Relaxed point defects in Al2Ba (P4/nmm)

Each is one defect in a periodic cell, named by the atoms that it adds and removes. Nearby atoms may have rearranged, and its site needn't be the most stable one. Unless it was free, the lattice is the bulk crystal's, which may come from another functional.

One interstitial H atom (Al8Ba4H, net moment 0.6 μB), relaxed in r2SCAN with the lattice free:
13
Lattice="-4.5817 -4.5817 0.0001 -9.1633 0 0.0001 22.9082 -0.0002 -8.4001" pbc="T T T"
Al 11.501 -2.292 -8.27
Al 16.082 -2.292 -8.343
Al 13.791 -0.001 -8.306
Al 18.373 -0.001 -8.306
Al 9.157 -2.292 -6.8
Al 13.845 -2.292 -6.8
Ba 2.337 -4.476 -5.562
Ba 11.501 -0.108 -5.562
H 2.337 -2.292 -4.106
Ba 0.154 -2.292 -2.65
Ba 4.521 -2.292 -2.65
Al -2.244 -4.53 -1.413
Al -2.244 -0.054 -1.413
